Relaxed point defects in AgVOF4 (P21/c)

Each is one defect in a periodic cell, named by the atoms that it adds and removes. Nearby atoms may have rearranged, and its site needn't be the most stable one. Unless it was free, the lattice is the bulk crystal's, which may come from another functional.

Ag in place of one O atom (Ag17F64O15V16, charge +1, atomic moments summing to 1.8 μB), loosely relaxed in r2SCAN:
112
Lattice="-10.8784 0 -0.0795 -5.4392 9.8249 -0.0398 2.1362 0 -13.6452" pbc="T T T"
F -12.244 6.253 -12.987
F -6.807 1.344 -12.901
F -1.341 1.298 -12.938
F -6.763 6.274 -12.85
O -13.444 8.775 -12.775
Ag -9.867 2.279 -12.651
O -8.006 3.9 -12.712
O -2.569 3.853 -12.734
O -8.014 8.745 -12.745
Ag -4.483 2.28 -12.524
Ag -9.897 7.177 -12.525
Ag -4.445 7.203 -12.547
F -10.94 4.359 -12.039
F -10.942 9.296 -11.962
F -5.497 9.253 -11.976
F -5.5 4.355 -11.888
V -1.775 4.884 -11.78
V -12.666 9.797 -11.796
V -7.209 9.785 -11.807
V -7.203 4.9 -11.733
F -8.569 1.02 -11.154
F -3.091 1.023 -11.149
F -3.1 5.912 -11.126
F -8.524 5.956 -11.085
F -0.483 1.656 -10.523
F -11.345 6.513 -10.526
F -5.982 1.623 -10.42
F -5.9 6.543 -10.389
F -12.675 8.943 -10.181
F -7.203 8.992 -10.154
F -1.774 4.028 -10.142
F -7.258 4.05 -10.11
F -10.091 3.619 -9.554
F -10.062 8.431 -9.486
F -4.678 3.551 -9.415
F -4.569 8.478 -9.428
V -0.566 2.533 -8.945
V -11.392 7.356 -8.909
V -6.003 2.48 -8.812
V -5.906 7.44 -8.806
F -2.25 1.965 -8.691
F -13.087 6.777 -8.729
F -7.726 1.934 -8.597
F -7.625 6.927 -8.564
Ag -8.695 4.849 -8.148
Ag -8.653 9.691 -8.104
O 0.272 1.532 -7.967
Ag -3.299 4.773 -8.017
Ag -14.136 9.687 -7.975
O -5.167 1.47 -7.871
O -10.583 6.34 -7.931
O -5.114 6.429 -7.821
F -6.466 3.851 -7.673
F -0.965 3.868 -7.697
F -11.849 8.69 -7.745
F -6.313 8.836 -7.678
Ag -9.737 2.844 -6.362
F -2.242 1.115 -6.109
F -7.494 1.063 -6.045
O -3.514 3.481 -5.952
F -7.959 5.754 -6.035
F -2.482 6.088 -6.042
O -9.007 8.241 -5.985
Ag -5.29 0.013 -5.897
O -14.49 8.487 -5.88
Ag -5.422 5.222 -5.822
Ag -11.077 5.313 -5.844
Ag -0.073 0.012 -5.523
F -6.533 7.669 -5.248
F -1.009 3.072 -5.126
F -6.309 3.217 -5.103
F -11.974 7.912 -5.148
V -2.752 2.463 -4.966
V -8.261 7.242 -4.956
V -13.704 7.441 -4.927
V -7.706 2.216 -4.541
F -4.097 1.39 -4.433
F -9.464 1.459 -4.422
F -9.643 6.269 -4.305
F -4.164 6.413 -4.224
F -12.436 5.796 -3.669
F -1.492 0.872 -3.64
F -6.834 0.818 -3.527
F -6.987 5.79 -3.546
F -2.812 3.299 -3.361
F -8.258 8.217 -3.428
F -13.678 8.281 -3.304
F -8.203 3.438 -3.232
F -11.099 3.904 -2.659
F -5.66 8.793 -2.677
F -11.129 8.702 -2.558
F -5.674 3.848 -2.524
V -12.451 4.929 -2.05
V -1.561 0.017 -2.011
V -7.044 4.893 -1.952
F -3.271 0.564 -1.889
V -12.456 9.719 -1.894
F -8.672 0.597 -1.848
F -3.293 5.434 -1.812
F -8.747 5.459 -1.752
Ag -9.796 2.639 -1.18
Ag -4.33 2.585 -1.165
Ag -9.747 7.49 -1.16
Ag -4.439 7.454 -1.195
O -11.684 5.942 -1.054
O -0.773 1.024 -1.028
O -6.255 5.905 -0.96
O -6.211 0.9 -0.883
F -2.003 3.536 -0.864
F -7.443 8.473 -0.925
F -7.47 3.529 -0.792
F -12.983 8.399 -0.788

Ag in place of one O atom (Ag17F64O15V16, charge +3), loosely relaxed in r2SCAN:
112
Lattice="-10.8784 0 -0.0795 -5.4392 9.8249 -0.0398 2.1362 0 -13.6452" pbc="T T T"
F -12.254 6.228 -12.962
F -6.827 1.299 -12.883
F -1.382 1.27 -12.92
F -6.766 6.262 -12.84
O -8.049 8.697 -12.764
O -2.57 3.82 -12.735
O -8.029 3.907 -12.728
O -13.498 8.766 -12.741
Ag -9.913 2.231 -12.602
Ag -9.919 7.151 -12.516
Ag -4.43 7.173 -12.507
Ag -4.488 2.251 -12.366
F -5.508 9.21 -12.055
F -10.937 4.331 -12.033
F -5.508 4.305 -11.934
F -10.985 9.239 -11.902
V -1.775 4.843 -11.766
V -7.219 9.718 -11.823
V -12.702 9.77 -11.763
V -7.198 4.876 -11.739
F -3.078 0.931 -11.08
F -8.58 0.997 -11.081
F -3.107 5.859 -11.1
F -8.527 5.909 -11.035
F -11.358 6.506 -10.484
F -0.425 1.536 -10.431
F -6.079 1.517 -10.273
F -5.97 6.393 -10.345
F -12.723 8.881 -10.151
F -7.154 8.877 -10.196
F -7.255 3.953 -10.144
F -1.763 3.972 -10.144
F -10.055 3.543 -9.607
F -4.51 8.363 -9.632
F -4.638 3.451 -9.498
F -10.116 8.458 -9.417
V -0.491 2.473 -8.889
V -11.476 7.389 -8.897
V -5.815 7.416 -8.846
V -5.966 2.49 -8.746
F -13.154 6.779 -8.718
F -2.176 1.907 -8.648
Ag -8.759 5.136 -8.626
F -7.552 7.038 -8.429
F -7.689 2.025 -8.279
Ag -8.532 9.641 -8.218
Ag -14.196 9.726 -8.189
Ag -3.249 4.709 -8.107
O -10.493 1.581 -7.92
O -10.674 6.381 -7.895
O -5.003 6.439 -7.851
O -5.11 1.526 -7.779
F -11.785 3.846 -7.784
F -6.095 8.88 -7.761
F -6.309 3.964 -7.699
F -11.962 8.73 -7.719
Ag -9.525 3.422 -6.581
F -2.195 1.115 -6.131
O -9 8.048 -6.056
Ag -10.488 9.68 -6.059
O -3.435 3.555 -5.989
F -8.211 5.481 -6.022
F -2.648 6.242 -6.029
O -14.499 8.701 -5.858
Ag -5.313 5.199 -5.826
Ag -11.26 5.489 -5.824
F -7.021 0.944 -5.695
Ag -5.648 9.714 -5.501
F -6.557 7.359 -5.407
F -0.945 3.091 -5.165
F -6.727 3.343 -5.16
F -11.99 7.967 -5.139
V -2.675 2.504 -5.02
V -8.296 7.055 -4.99
F -9.198 1.64 -4.934
V -13.754 7.606 -4.921
F -4.089 1.444 -4.572
V -7.552 2.041 -4.4
F -9.718 6.253 -4.207
F -4.228 6.659 -4.144
F -1.481 0.935 -3.655
F -12.531 5.859 -3.677
F -8.185 8.159 -3.552
F -7.094 5.675 -3.548
F -2.807 3.294 -3.401
F -6.508 1.164 -3.264
F -8.322 3.165 -3.262
F -13.626 8.524 -3.326
F -11.11 3.982 -2.693
F -5.648 8.87 -2.735
F -5.725 3.807 -2.6
F -11.209 8.799 -2.365
F -8.602 0.848 -2.066
V -12.469 4.984 -2.064
V -1.581 0.044 -2.029
F -3.289 0.583 -1.937
V -7.047 4.852 -1.909
F -3.339 5.392 -1.796
F -8.772 5.318 -1.721
V -12.564 9.731 -1.699
Ag -9.709 7.444 -1.2
Ag -4.547 7.384 -1.228
Ag -9.886 2.714 -1.091
Ag -4.24 2.679 -1.141
O -11.725 6.043 -1.094
O -0.817 1.03 -1.007
F -7.45 8.452 -1.016
F -1.94 3.581 -0.862
O -6.269 5.881 -0.937
F -7.424 3.442 -0.827
F -13.312 8.469 -0.732
O -6.383 0.844 -0.593

Ag in place of one O atom (Ag17F64O15V16, charge +2, atomic moments summing to 1 μB), loosely relaxed in r2SCAN:
112
Lattice="-10.8784 0 -0.0795 -5.4392 9.8249 -0.0398 2.1362 0 -13.6452" pbc="T T T"
F -6.741 1.355 -12.964
F -12.318 6.342 -12.973
F -1.362 1.312 -12.882
O -2.552 3.885 -12.824
F -6.588 6.281 -12.786
O -13.454 8.845 -12.841
O -7.934 3.96 -12.666
O -8.033 8.745 -12.719
Ag -9.974 7.179 -12.584
Ag -4.323 7.271 -12.582
Ag -9.919 2.352 -12.538
Ag -4.432 2.266 -12.422
F -10.928 4.497 -12.126
F -5.503 9.23 -12.01
F -10.935 9.302 -11.991
F -5.446 4.299 -11.785
V -1.796 4.896 -11.818
V -12.658 9.823 -11.838
V -7.203 9.767 -11.773
V -7.114 4.929 -11.669
F -8.528 1.074 -11.19
F -3.064 1.001 -11.063
F -3.142 5.871 -11.133
F -8.474 6.043 -11.124
F -11.355 6.554 -10.456
F -0.408 1.549 -10.419
F -6.04 1.563 -10.335
F -1.761 3.948 -10.257
F -5.98 6.433 -10.268
F -12.712 8.899 -10.264
F -7.292 4.08 -10.056
F -7.168 8.941 -10.147
F -10.069 3.61 -9.742
F -4.498 8.361 -9.526
F -4.579 3.398 -9.423
F -10.192 8.565 -9.39
V -0.48 2.562 -8.906
V -11.568 7.497 -8.891
Ag -9.026 5.442 -8.812
F -13.219 6.811 -8.752
V -5.821 7.431 -8.763
V -5.902 2.395 -8.731
F -2.122 1.92 -8.609
F -7.58 7.124 -8.365
F -7.631 1.884 -8.346
Ag -8.547 9.632 -8.055
Ag -3.325 4.748 -8.021
O -10.419 1.758 -7.926
F -11.801 3.994 -7.918
Ag -14.363 9.741 -7.868
O -5.074 1.371 -7.8
O -5.068 6.418 -7.763
O -10.76 6.541 -7.845
F -12.128 8.836 -7.756
F -6.056 8.935 -7.705
F -6.267 3.8 -7.623
Ag -8.948 3.427 -6.914
F -2.198 1.098 -6.105
F -8.207 5.61 -6.09
O -3.68 3.406 -5.965
F -2.539 5.941 -6.04
O -9.026 8.175 -6.026
Ag -11.053 5.221 -5.873
Ag -10.738 9.728 -5.943
O -3.731 8.319 -5.794
Ag -5.547 5.004 -5.644
Ag -5.543 9.731 -5.454
F -6.571 7.41 -5.394
F -7.634 0.511 -5.282
F -7.157 3.075 -5.236
F -1.144 3.176 -5.202
F -12.022 7.788 -5.239
F -9.602 1.984 -4.989
V -2.79 2.454 -5.009
V -8.315 7.147 -5
V -13.747 7.302 -4.951
F -4.043 1.262 -4.477
F -9.714 6.29 -4.25
V -7.973 1.87 -4.169
F -4.185 6.296 -4.158
F -12.486 5.738 -3.662
F -1.396 0.93 -3.611
F -7.099 5.62 -3.612
F -8.165 8.17 -3.519
F -2.894 3.241 -3.375
F -13.625 8.199 -3.359
F -6.351 1.193 -3.321
F -8.296 3.197 -3.001
F -11.071 3.901 -2.666
F -5.602 8.831 -2.74
F -5.714 3.816 -2.575
F -8.525 0.785 -2.501
F -11.022 8.777 -2.438
V -1.501 0.038 -2.009
V -12.436 4.9 -2.049
V -6.894 0.001 -1.876
F -3.203 0.595 -1.881
V -7.028 4.883 -1.932
F -3.298 5.303 -1.745
F -8.739 5.424 -1.719
Ag -4.391 7.386 -1.348
Ag -4.266 2.619 -1.19
O -11.708 5.965 -1.069
O -6.206 5.96 -1.053
O -0.695 0.996 -0.993
Ag -9.876 2.729 -1.007
Ag -9.7 7.438 -1.035
F -7.396 8.458 -0.986
F -1.905 3.479 -0.863
F -13.19 8.645 -0.901
O -6.245 0.947 -0.758
F -7.382 3.588 -0.696

V in place of one F atom (Ag16F63O16V17, charge +2, atomic moments summing to 3.8 μB), loosely relaxed in r2SCAN:
112
Lattice="-10.8784 0 -0.0795 -5.4392 9.8249 -0.0398 2.1362 0 -13.6452" pbc="T T T"
F -6.579 1.287 -12.851
F -1.343 1.45 -12.878
F -6.763 6.228 -12.889
O -7.903 8.834 -12.872
O -8.028 3.846 -12.831
F -12.129 6.291 -12.82
Ag -4.302 2.276 -12.699
O -2.557 3.918 -12.749
O -13.286 8.788 -12.722
Ag -9.768 7.183 -12.567
Ag -9.873 2.269 -12.484
Ag -4.431 7.258 -12.478
F -5.521 4.222 -12.015
F -5.412 9.421 -12.028
F -10.954 4.349 -11.871
V -1.722 0.018 -11.811
V -7.206 4.81 -11.823
V -1.785 4.879 -11.712
F -10.843 9.163 -11.72
V -12.515 9.8 -11.731
F -3.108 0.969 -11.156
F -8.49 1.004 -11.136
F -8.538 5.849 -11.131
F -3.092 5.957 -11.084
F -6.009 6.239 -10.415
F -6.049 1.502 -10.281
F -0.587 1.584 -10.309
F -7.306 3.876 -10.253
F -7.146 8.865 -10.296
F -11.278 6.655 -10.245
F -1.887 4.021 -10.095
F -12.74 8.949 -10.074
F -4.521 8.128 -9.789
F -4.73 3.517 -9.458
F -10.196 3.558 -9.442
F -10.38 8.861 -9.005
V -5.841 7.252 -8.924
Ag -9.197 0.262 -8.849
V -6.126 2.585 -8.813
V -0.676 2.553 -8.741
V -11.582 7.55 -8.746
F -2.39 1.98 -8.55
F -7.598 6.995 -8.55
F -7.851 2.081 -8.543
F -13.233 6.956 -8.521
Ag -8.862 5.042 -8.257
Ag -8.302 9.544 -8.252
Ag -3.348 4.732 -7.989
O -5.063 6.29 -7.891
F -5.981 8.769 -7.884
F -6.555 4.063 -7.824
O 0.101 1.553 -7.728
O -5.41 1.681 -7.68
O -10.752 6.644 -7.696
F -1.119 3.933 -7.627
F -12.318 9.005 -7.373
O -9.336 3.769 -6.305
Ag -4.696 0.335 -6.176
F -2.298 1.123 -5.964
F -8.397 1.231 -6.045
F -7.811 5.93 -6.049
F -2.553 5.988 -5.959
O -8.95 8.338 -5.927
Ag -5.422 5.115 -5.818
Ag -11.077 5.244 -5.802
Ag -0.1 0.121 -5.661
O -3.549 3.473 -5.722
V -13.009 9.355 -5.63
F -6.563 3.054 -5.367
O -14.503 8.558 -5.434
V -8.365 2.989 -5.25
F -6.464 7.8 -5.183
F -11.957 7.845 -5.069
F -1.023 3.042 -4.983
V -8.186 7.316 -4.921
V -2.714 2.483 -4.771
V -13.702 7.014 -4.513
F -9.567 6.34 -4.295
F -4.036 1.385 -4.177
F -6.993 0.421 -3.986
F -4.361 6.202 -4.018
F -12.515 5.66 -3.6
F -7.045 5.719 -3.612
F -1.348 0.855 -3.536
F -8.712 3.046 -3.49
F -8.152 8.226 -3.345
F -2.766 3.276 -3.128
F -13.528 8.021 -2.929
F -5.721 3.848 -2.665
F -11.025 8.708 -2.609
F -5.542 8.732 -2.583
F -11.103 3.891 -2.543
F -8.629 0.575 -2.068
V -12.403 9.726 -2.069
V -7.002 4.908 -1.974
V -6.872 9.79 -1.966
V -12.454 4.851 -1.881
F -3.136 0.509 -1.759
F -8.724 5.407 -1.814
F -3.292 5.372 -1.65
O -6.16 1.112 -1.33
Ag -4.303 2.566 -1.271
Ag -9.744 2.523 -1.167
Ag -9.648 7.498 -1.211
O -11.683 5.95 -0.985
O -6.207 5.883 -0.969
Ag -4.343 7.477 -1.002
O -0.643 0.961 -0.928
F -7.475 3.478 -0.947
F -7.318 8.402 -0.853
F -1.949 3.506 -0.657
F -12.743 8.701 -0.646

V in place of one F atom (Ag16F63O16V17, charge +4, atomic moments summing to 1.9 μB), loosely relaxed in r2SCAN:
112
Lattice="-10.8784 0 -0.0795 -5.4392 9.8249 -0.0398 2.1362 0 -13.6452" pbc="T T T"
O -7.861 8.829 -13.008
F -1.337 1.453 -12.875
F -12.055 6.21 -12.866
F -6.853 6.228 -12.855
F -6.504 1.237 -12.797
O -8.064 3.83 -12.778
O -2.574 3.887 -12.754
O -13.219 8.74 -12.751
Ag -9.692 7.13 -12.578
Ag -9.845 2.2 -12.452
Ag -4.302 2.297 -12.542
Ag -4.508 7.177 -12.455
F -5.368 9.416 -12.092
F -5.535 4.252 -12.044
F -10.959 4.239 -11.859
V -7.124 9.788 -11.938
V -7.225 4.795 -11.786
V -1.763 4.841 -11.736
F -10.794 9.089 -11.678
V -12.472 9.724 -11.722
F -3.066 0.847 -11.131
F -8.449 0.915 -11.122
F -3.026 5.973 -11.107
F -8.539 5.811 -11.029
F -5.964 6.216 -10.383
F -11.22 6.515 -10.364
F -7.098 8.733 -10.428
F -0.568 1.585 -10.264
F -6.082 1.405 -10.164
F -7.276 3.816 -10.227
F -1.889 4.023 -10.092
F -12.713 8.799 -10.099
F -4.522 8.193 -9.788
F -4.703 3.45 -9.551
F -10.199 3.602 -9.387
Ag -9.174 0.338 -8.866
V -5.847 7.313 -8.944
V -11.534 7.403 -8.892
F -10.489 8.839 -8.878
V -6.068 2.577 -8.779
V -0.694 2.586 -8.732
F -2.415 2.031 -8.554
F -7.6 7.016 -8.565
Ag -8.36 9.637 -8.581
F -13.167 6.991 -8.413
F -7.8 2.135 -8.338
Ag -8.74 5.003 -8.322
Ag -3.406 4.761 -8.091
O -5.037 6.409 -7.876
F -6.07 8.856 -7.944
F -6.427 4.118 -7.846
O -10.704 6.525 -7.815
O 0.074 1.605 -7.695
O -5.301 1.739 -7.628
F -1.172 3.977 -7.616
F -12.513 9.352 -7.277
Ag -4.576 0.247 -6.293
O -9.253 3.808 -6.226
F -7.827 5.899 -6.079
F -8.787 1.206 -5.953
F -2.348 1.267 -5.986
Ag -11.072 5.245 -5.873
Ag -5.456 5.235 -5.865
F -2.61 6.077 -5.861
O -8.968 8.287 -5.869
Ag -0.301 0.039 -5.719
O -3.609 3.634 -5.71
V -13.13 9.404 -5.588
F -6.726 3.188 -5.415
V -8.41 2.852 -5.263
F -6.469 7.717 -5.157
O -14.514 8.538 -5.248
F -12.057 7.955 -5.095
F -1.067 3.145 -4.974
V -8.208 7.245 -4.896
V -2.78 2.598 -4.798
V -13.727 6.942 -4.387
F -9.609 6.25 -4.321
F -7.008 0.642 -4.177
F -4.088 1.501 -4.223
F -4.364 6.112 -3.97
F -1.271 0.795 -3.57
F -8.891 3.109 -3.631
F -12.48 5.709 -3.601
F -7.064 5.653 -3.617
F -8.177 8.119 -3.311
F -2.766 3.326 -3.116
F -13.469 7.995 -2.941
F -5.757 3.783 -2.676
F -11.008 8.902 -2.722
F -5.444 8.731 -2.561
F -11.104 3.912 -2.543
F -8.492 0.693 -2.149
V -7.021 4.854 -1.965
V -12.323 9.804 -1.955
V -6.791 9.798 -1.973
F -3.058 0.51 -1.794
V -12.436 4.846 -1.833
F -8.741 5.36 -1.816
F -3.262 5.412 -1.673
Ag -4.258 2.565 -1.274
Ag -9.595 7.508 -1.301
O -6.083 1.137 -1.14
Ag -9.761 2.543 -1.071
F -7.524 3.408 -0.983
O -11.655 5.975 -0.984
O -0.58 0.988 -0.937
O -6.232 5.812 -0.939
Ag -4.461 7.39 -0.916
F -7.23 8.404 -0.873
F -1.924 3.529 -0.608
F -12.699 8.701 -0.64

V in place of one F atom (Ag16F63O16V17, charge +3, atomic moments summing to 2.8 μB), loosely relaxed in r2SCAN:
112
Lattice="-10.8784 0 -0.0795 -5.4392 9.8249 -0.0398 2.1362 0 -13.6452" pbc="T T T"
O -7.872 8.859 -12.967
F -6.779 6.252 -12.864
F -6.477 1.229 -12.843
F -1.358 1.494 -12.842
O -8.025 3.861 -12.841
F -12.065 6.295 -12.828
O -2.544 3.955 -12.732
O -13.274 8.777 -12.718
Ag -4.274 2.319 -12.601
Ag -9.72 7.17 -12.605
Ag -4.45 7.258 -12.453
Ag -9.871 2.278 -12.444
F -5.387 9.467 -12.052
F -5.513 4.259 -12.025
V -1.707 0.002 -11.859
F -10.929 4.348 -11.847
V -7.206 4.812 -11.818
V -1.751 4.908 -11.703
F -10.831 9.075 -11.681
V -12.483 9.767 -11.721
F -8.429 1.014 -11.152
F -3.098 0.898 -11.127
F -8.53 5.836 -11.097
F -3.034 6.015 -11.081
F -5.987 6.225 -10.378
F -7.126 8.775 -10.389
F -5.996 1.472 -10.267
F -7.297 3.822 -10.278
F -0.596 1.593 -10.244
F -11.25 6.61 -10.224
F -1.864 4.048 -10.087
F -12.744 8.913 -10.07
F -4.542 8.179 -9.79
F -4.726 3.531 -9.495
F -10.175 3.583 -9.409
F -10.406 8.863 -8.967
Ag -9.236 0.3 -8.855
V -5.874 7.306 -8.935
V -6.097 2.579 -8.826
V -11.585 7.53 -8.759
V -0.684 2.612 -8.716
F -7.625 7.027 -8.561
F -7.811 2.043 -8.508
F -2.417 2.092 -8.525
F -13.235 6.947 -8.49
Ag -8.326 9.682 -8.469
Ag -8.834 5.071 -8.299
Ag -3.391 4.763 -8.019
F -6.553 4.071 -7.861
O -5.086 6.39 -7.862
F -6.062 8.858 -7.935
O 0.074 1.624 -7.677
O -5.354 1.714 -7.676
O -10.771 6.661 -7.668
F -1.127 4.023 -7.629
F -12.366 9.061 -7.393
Ag -4.625 0.294 -6.26
O -9.297 3.785 -6.268
F -7.845 5.936 -6.084
F -8.472 1.216 -6.04
F -2.263 1.151 -5.988
Ag -5.466 5.163 -5.914
F -2.626 5.962 -5.887
Ag -11.078 5.247 -5.807
O -8.976 8.33 -5.838
Ag -0.136 0.035 -5.664
O -3.577 3.468 -5.712
V -12.977 9.373 -5.65
F -6.66 3.139 -5.382
V -8.404 2.903 -5.257
O -14.435 8.498 -5.317
F -6.463 7.742 -5.164
F -12.032 7.8 -5.08
F -1.034 3.084 -4.977
V -8.199 7.274 -4.89
V -2.719 2.478 -4.778
V -13.745 6.947 -4.471
F -9.577 6.28 -4.283
F -4.018 1.348 -4.213
F -6.966 0.463 -4.045
F -4.363 6.081 -4.047
F -8.821 3.015 -3.561
F -7.062 5.649 -3.635
F -12.492 5.687 -3.593
F -1.353 0.833 -3.546
F -8.14 8.145 -3.295
F -2.774 3.259 -3.125
F -13.566 7.945 -2.946
F -5.746 3.787 -2.676
F -11.064 8.694 -2.643
F -5.517 8.737 -2.573
F -11.112 3.876 -2.516
F -8.595 0.615 -2.161
V -12.389 9.748 -2.068
V -7.002 4.871 -1.977
V -6.854 9.798 -1.962
V -12.453 4.841 -1.854
F -8.724 5.365 -1.813
F -3.121 0.503 -1.745
F -3.284 5.4 -1.681
O -6.124 1.115 -1.339
Ag -4.302 2.567 -1.24
Ag -9.616 7.49 -1.245
Ag -9.737 2.508 -1.09
O -6.198 5.859 -0.997
O -11.678 5.951 -0.977
O -0.629 0.985 -0.937
F -7.474 3.447 -0.936
Ag -4.404 7.456 -0.939
F -7.278 8.415 -0.833
F -12.78 8.735 -0.665
F -1.977 3.524 -0.623

V in place of one O atom (Ag16F64O15V17, charge +1, atomic moments summing to 3.8 μB), loosely relaxed in r2SCAN:
112
Lattice="-10.8784 0 -0.0795 -5.4392 9.8249 -0.0398 2.1362 0 -13.6452" pbc="T T T"
O -7.976 8.823 -12.954
F -6.663 1.337 -12.918
F -12.112 6.335 -12.861
F -6.701 6.272 -12.917
O -13.37 8.8 -12.919
F -1.284 1.372 -12.844
O -7.914 3.862 -12.816
O -2.444 3.964 -12.759
Ag -9.822 2.271 -12.57
Ag -4.348 2.31 -12.609
Ag -9.772 7.221 -12.527
Ag -4.38 7.158 -12.509
F -5.387 4.353 -12.052
F -10.858 9.224 -12.018
F -5.486 9.186 -12.036
F -10.853 4.346 -11.911
V -7.189 9.737 -11.875
V -12.568 9.755 -11.891
V -7.117 4.862 -11.821
V -1.669 4.937 -11.727
F -8.449 0.962 -11.162
F -3.072 0.969 -11.186
F -8.47 5.869 -11.201
F -3.039 5.869 -11.039
F -0.307 1.431 -10.45
F -5.858 1.531 -10.386
F -5.89 6.352 -10.437
F -7.329 8.753 -10.352
F -7.098 3.921 -10.268
F -11.396 6.325 -10.347
F -12.667 8.8 -10.331
F -1.747 3.868 -10.147
F -10.098 8.303 -9.491
F -4.536 3.544 -9.409
F -4.835 8.401 -9.437
F -10.154 3.684 -9.269
V -0.674 2.559 -9.062
V -5.906 2.512 -8.861
V -6.146 7.249 -8.874
V -11.45 7.313 -8.811
F -2.278 1.805 -8.707
F -7.762 6.571 -8.72
F -7.658 2.011 -8.632
F -13.174 6.803 -8.61
Ag -14.147 9.797 -8.602
Ag -8.886 9.728 -8.081
O -5.161 1.522 -7.814
Ag -3.433 4.842 -7.781
O -5.292 6.412 -7.782
F -6.747 8.673 -7.839
F -11.902 8.798 -7.823
O 0.237 1.581 -7.669
F -6.385 3.9 -7.742
O -10.694 6.403 -7.731
F -1.148 3.641 -7.395
Ag -8.767 3.8 -7.167
Ag -5.043 9.374 -6.405
V -11.037 2.445 -6.277
F -7.926 1.002 -6.172
F -13.039 5.789 -5.996
F -7.877 6.117 -5.993
O -14.242 8.116 -6.016
F -1.959 1.457 -5.94
O -8.971 8.568 -5.911
Ag -5.561 0.117 -5.836
O -3.736 3.484 -5.684
Ag -10.555 5.22 -5.677
Ag -5.536 5.178 -5.677
F -6.565 3.082 -5.203
F -11.788 7.797 -5.168
F -6.446 7.998 -5.146
F -10.048 1.551 -4.9
V -8.178 2.32 -4.937
V -13.481 7.203 -4.929
V -8.183 7.56 -4.926
F -1.187 3.39 -4.801
V -2.929 2.527 -4.669
F -4.15 1.263 -4.338
F -3.997 6.235 -4.219
F -9.506 6.597 -4.153
F -7.092 0.924 -3.759
F -6.871 5.898 -3.566
F -8.599 3.229 -3.475
F -12.311 5.865 -3.524
F -1.612 1.142 -3.446
F -13.604 8.246 -3.414
F -8.134 8.464 -3.339
F -3.035 3.355 -3.076
F -11.074 8.932 -2.784
F -5.653 3.929 -2.657
F -5.609 9.008 -2.695
F -11.065 3.955 -2.524
V -7.015 0.043 -2.081
V -6.906 5.023 -1.966
V -1.539 0.106 -1.933
F -8.74 0.575 -1.934
V -12.359 5.031 -1.888
F -8.618 5.538 -1.832
F -3.275 0.55 -1.675
F -3.181 5.601 -1.67
Ag -9.677 7.62 -1.341
Ag -4.309 7.636 -1.28
Ag -9.733 2.621 -1.154
O -6.246 1.106 -1.143
Ag -4.338 2.647 -1.089
F -7.401 3.586 -0.958
F -12.814 8.538 -0.956
O -0.755 1.083 -0.906
O -11.538 6.04 -0.93
O -6.089 5.972 -0.947
F -7.301 8.475 -0.918
F -1.943 3.66 -0.711

V in place of one O atom (Ag16F64O15V17, charge +3, atomic moments summing to 3.8 μB), loosely relaxed in r2SCAN:
112
Lattice="-10.8784 0 -0.0795 -5.4392 9.8249 -0.0398 2.1362 0 -13.6452" pbc="T T T"
F -6.807 1.228 -13.004
F -1.343 1.268 -12.962
F -1.423 6.181 -12.892
F -6.839 6.306 -12.767
O -13.504 8.7 -12.784
O -8.084 8.766 -12.817
Ag -9.881 2.268 -12.698
O -8.055 3.911 -12.682
O -2.575 3.78 -12.634
Ag -4.52 2.246 -12.454
Ag -9.904 7.173 -12.489
Ag -4.471 7.104 -12.346
F -5.537 9.145 -12.096
F -10.938 4.295 -11.998
F -5.538 4.359 -11.912
F -10.975 9.223 -11.949
V -7.217 9.735 -11.856
V -12.699 9.738 -11.842
V -1.76 4.845 -11.739
V -7.241 4.891 -11.688
F -8.554 1.012 -11.211
F -3.047 0.984 -11.095
F -3.101 5.769 -10.994
F -8.565 5.909 -10.977
F -0.418 1.456 -10.548
F -5.922 1.627 -10.47
F -11.406 6.457 -10.55
F -5.987 6.432 -10.284
F -12.733 8.901 -10.211
F -7.216 8.862 -10.231
F -7.241 3.984 -10.09
F -1.648 3.955 -10.035
F -10.011 3.625 -9.608
F -4.624 8.431 -9.553
F -10.157 8.396 -9.482
F -4.668 3.565 -9.396
V -0.488 2.548 -9.12
V -11.489 7.312 -8.94
V -5.974 2.445 -8.843
F -13.177 6.713 -8.761
V -5.915 7.449 -8.779
F -7.656 1.838 -8.656
F -2.127 2.017 -8.577
F -7.633 7.007 -8.401
Ag -8.61 9.741 -8.396
Ag -8.672 4.959 -8.272
Ag -14.189 9.66 -8.135
O -10.4 1.536 -7.982
Ag -3.241 4.702 -7.985
O -10.68 6.302 -7.957
O -5.105 1.422 -7.928
O -5.077 6.489 -7.787
F -12 8.636 -7.767
F -6.253 8.914 -7.687
F -6.463 3.743 -7.609
F -11.471 3.672 -7.454
V -10.812 2.191 -6.386
Ag -10.592 9.695 -6.223
F -7.378 1.237 -6.067
F -1.685 1.358 -6.119
F -13.349 6.17 -6.119
O -3.402 3.451 -5.96
O -9.079 7.983 -6.008
Ag -5.346 5.161 -5.906
O -14.454 8.607 -5.894
F -8.332 5.437 -5.773
Ag -11.011 5.618 -5.728
F -6.593 7.22 -5.475
Ag -5.621 9.319 -5.216
F -9.505 1.985 -5.085
F -11.949 7.997 -5.141
F -11.84 3.293 -5.008
V -2.704 2.512 -4.857
F -5.92 3.15 -4.903
V -8.325 7.083 -4.903
V -13.688 7.529 -4.941
F -3.825 1.156 -4.741
V -7.434 2.255 -4.605
F -4.178 6.537 -4.262
F -9.683 6.48 -3.896
F -7.987 8.383 -3.666
F -6.533 0.986 -3.589
F -1.397 1.075 -3.639
F -12.473 5.9 -3.63
F -8.176 3.404 -3.462
F -7.054 5.872 -3.364
F -3.031 3.315 -3.336
F -13.663 8.413 -3.346
F -5.571 8.964 -2.776
F -11.162 4.041 -2.544
F -11.166 8.761 -2.495
F -5.68 3.937 -2.426
F -8.558 0.916 -2.213
V -1.55 0.079 -2.037
F -3.244 0.646 -1.982
V -12.51 5.093 -1.975
V -12.48 9.824 -1.922
V -7.059 4.925 -1.807
F -3.36 5.578 -1.831
F -8.802 5.35 -1.621
Ag -9.719 7.475 -1.181
Ag -4.382 2.605 -1.073
Ag -9.849 2.703 -1.112
Ag -4.557 7.499 -1.148
F -7.402 8.468 -1.078
O -0.789 1.046 -0.995
O -11.776 6.122 -0.969
O -6.248 0.969 -0.871
F -7.495 3.449 -0.818
F -2.112 3.679 -0.846
O -6.318 5.905 -0.755
F -13.205 8.631 -0.831
